Relaxed surfaces of IrPt (C2/m)

Miller indices refer to the conventional cell with roughly a = 8.7 Å, b = 3.9 Å, c = 11.7 Å, beta = 116.7°. A slab's termination, or an adsorbate's site, needn't be the most stable one. Unless it was free, the lattice is the bulk crystal's, which may come from another functional.

A (31-3) slab (24 Ir and 24 Pt atoms), relaxed in RPBE:
48
Lattice="7.3446 0 0 2.0508 10.9866 0 0 0 21.2321" pbc="T T F"
Pt 2.829 6.605 7.147
Pt 5.477 7.547 7.134
Pt 7.063 2.799 7.187
Pt 2.345 3.717 7.17
Pt 4.952 4.669 7.181
Pt 7.56 5.658 7.157
Ir 6.525 0.113 7.318
Ir 1.832 0.998 7.322
Ir 4.441 1.879 7.314
Ir 8.106 8.48 7.285
Ir 3.359 9.358 7.304
Ir 5.983 10.237 7.305
Ir 3.402 0.717 9.522
Ir 6.04 1.626 9.528
Ir 1.321 2.506 9.512
Pt 3.933 3.451 9.521
Pt 6.558 4.359 9.495
Pt 1.827 5.296 9.456
Pt 4.436 6.267 9.453
Pt 7.028 7.17 9.464
Pt 2.306 8.103 9.502
Ir 4.928 9.046 9.474
Ir 7.544 9.951 9.502
Ir 2.825 10.839 9.524
Ir 4.996 0.457 11.71
Ir 0.279 1.322 11.708
Ir 2.904 2.21 11.73
Pt 0.797 4.058 11.73
Pt 3.891 7.802 11.737
Pt 6.516 8.71 11.711
Ir 9.128 9.655 11.721
Ir 4.408 10.535 11.704
Ir 5.521 3.115 11.758
Pt 3.42 4.991 11.768
Pt 6.013 5.894 11.779
Pt 8.622 6.865 11.776
Ir 6.566 0.177 13.91
Ir 1.872 1.061 13.914
Ir 4.465 1.924 13.927
Ir 7.089 2.803 13.928
Ir 2.342 3.681 13.947
Ir 6.008 10.282 13.918
Pt 3.385 9.362 14.045
Pt 4.971 4.614 14.099
Pt 7.62 5.556 14.085
Pt 2.889 6.503 14.075
Pt 5.496 7.492 14.051
Pt 8.103 8.444 14.062

A (31-3) slab with H2O added as an adsorbate (2 H, 24 Ir, 1 O and 24 Pt atoms), relaxed in RPBE with the first 24 atoms held:
51
Lattice="7.3446 0 0 2.0508 10.9866 0 0 0 21.2321" pbc="T T F"
Pt 7.063 2.799 5.937
Pt 2.345 3.717 5.92
Pt 4.952 4.669 5.931
Pt 7.56 5.658 5.907
Pt 2.829 6.605 5.897
Pt 5.477 7.547 5.884
Ir 8.106 8.48 6.035
Ir 6.525 0.113 6.068
Ir 1.832 0.998 6.072
Ir 4.441 1.879 6.064
Ir 3.359 9.358 6.054
Ir 5.983 10.237 6.055
Pt 6.558 4.359 8.245
Pt 1.827 5.296 8.206
Pt 4.436 6.267 8.203
Pt 7.028 7.17 8.214
Ir 4.928 9.046 8.224
Ir 3.402 0.717 8.272
Ir 6.04 1.626 8.278
Ir 1.321 2.506 8.262
Pt 3.933 3.451 8.271
Pt 2.306 8.103 8.252
Ir 7.544 9.951 8.252
Ir 2.825 10.839 8.274
Ir 4.994 0.457 10.457
Ir 0.282 1.323 10.459
Ir 2.903 2.218 10.502
Ir 5.519 3.114 10.503
Pt 0.807 4.053 10.497
Pt 3.418 4.984 10.526
Pt 6.014 5.897 10.513
Pt 8.624 6.866 10.522
Pt 3.894 7.801 10.481
Pt 6.519 8.711 10.461
Ir 9.131 9.654 10.468
Ir 4.41 10.537 10.451
Ir 6.565 0.172 12.657
Ir 1.868 1.044 12.658
Ir 4.477 1.914 12.675
Ir 7.071 2.796 12.668
Ir 6.01 10.28 12.666
Ir 2.324 3.69 12.754
Pt 4.99 4.626 12.835
Pt 7.609 5.584 12.831
Pt 2.888 6.527 12.814
Pt 5.498 7.493 12.797
Pt 8.105 8.446 12.812
Pt 3.39 9.358 12.794
O 2.384 3.799 15.13
H 3.301 4.119 15.242
H 1.831 4.595 15.259

A (31-3) slab with NH3 added as an adsorbate (3 H, 24 Ir, 1 N and 24 Pt atoms), relaxed in RPBE with the first 24 atoms held:
52
Lattice="7.3446 0 0 2.0508 10.9866 0 0 0 21.2321" pbc="T T F"
Pt 7.063 2.799 5.937
Pt 2.345 3.717 5.92
Pt 4.952 4.669 5.931
Pt 7.56 5.658 5.907
Pt 2.829 6.605 5.897
Pt 5.477 7.547 5.884
Ir 8.106 8.48 6.035
Ir 6.525 0.113 6.068
Ir 1.832 0.998 6.072
Ir 4.441 1.879 6.064
Ir 3.359 9.358 6.054
Ir 5.983 10.237 6.055
Pt 6.558 4.359 8.245
Pt 1.827 5.296 8.206
Pt 4.436 6.267 8.203
Pt 7.028 7.17 8.214
Ir 4.928 9.046 8.224
Ir 3.402 0.717 8.272
Ir 6.04 1.626 8.278
Ir 1.321 2.506 8.262
Pt 3.933 3.451 8.271
Pt 2.306 8.103 8.252
Ir 7.544 9.951 8.252
Ir 2.825 10.839 8.274
Ir 4.996 0.458 10.458
Ir 0.285 1.323 10.457
Ir 2.905 2.214 10.499
Ir 5.52 3.112 10.503
Pt 0.813 4.048 10.508
Pt 3.413 4.968 10.54
Pt 6.012 5.894 10.511
Pt 8.624 6.863 10.52
Pt 3.894 7.795 10.479
Pt 6.519 8.712 10.461
Ir 9.134 9.652 10.468
Ir 4.411 10.538 10.451
Ir 6.565 0.169 12.659
Ir 1.866 1.036 12.658
Ir 4.483 1.907 12.675
Ir 7.073 2.79 12.666
Ir 6.011 10.275 12.667
Ir 2.319 3.706 12.816
Pt 4.997 4.625 12.829
Pt 7.607 5.594 12.828
Pt 2.887 6.53 12.815
Pt 5.497 7.494 12.798
Pt 8.106 8.443 12.812
Pt 3.39 9.354 12.792
N 2.363 3.709 14.975
H 2.349 2.754 15.339
H 1.551 4.217 15.333
H 3.212 4.177 15.296

A (31-3) slab with NH3 added as an adsorbate (3 H, 24 Ir, 1 N and 24 Pt atoms), relaxed in RPBE with the first 24 atoms held:
52
Lattice="7.3446 0 0 2.0508 10.9866 0 0 0 21.2321" pbc="T T F"
Pt 7.063 2.799 5.937
Pt 2.345 3.717 5.92
Pt 4.952 4.669 5.931
Pt 7.56 5.658 5.907
Pt 2.829 6.605 5.897
Pt 5.477 7.547 5.884
Ir 8.106 8.48 6.035
Ir 6.525 0.113 6.068
Ir 1.832 0.998 6.072
Ir 4.441 1.879 6.064
Ir 3.359 9.358 6.054
Ir 5.983 10.237 6.055
Pt 6.558 4.359 8.245
Pt 1.827 5.296 8.206
Pt 4.436 6.267 8.203
Pt 7.028 7.17 8.214
Ir 4.928 9.046 8.224
Ir 3.402 0.717 8.272
Ir 6.04 1.626 8.278
Ir 1.321 2.506 8.262
Pt 3.933 3.451 8.271
Pt 2.306 8.103 8.252
Ir 7.544 9.951 8.252
Ir 2.825 10.839 8.274
Ir 4.41 10.532 10.449
Ir 4.996 0.456 10.459
Ir 0.28 1.322 10.457
Ir 2.907 2.213 10.474
Ir 5.516 3.114 10.503
Pt 0.793 4.057 10.477
Pt 3.405 5.014 10.549
Pt 6.008 5.897 10.522
Pt 3.886 7.8 10.509
Pt 6.519 8.708 10.45
Ir 9.131 9.656 10.469
Pt 1.288 6.865 10.562
Ir 6.566 0.184 12.659
Ir 1.866 1.062 12.659
Ir 4.455 1.914 12.676
Ir 7.084 2.799 12.678
Ir 2.332 3.659 12.688
Ir 6.01 10.279 12.668
Pt 4.981 4.59 12.835
Pt 7.585 5.541 12.831
Pt 5.512 7.507 12.792
Pt 8.088 8.476 12.812
Pt 3.383 9.386 12.791
Pt 2.867 6.485 12.924
N 2.915 6.558 15.088
H 1.993 6.823 15.438
H 3.605 7.249 15.389
H 3.17 5.642 15.46
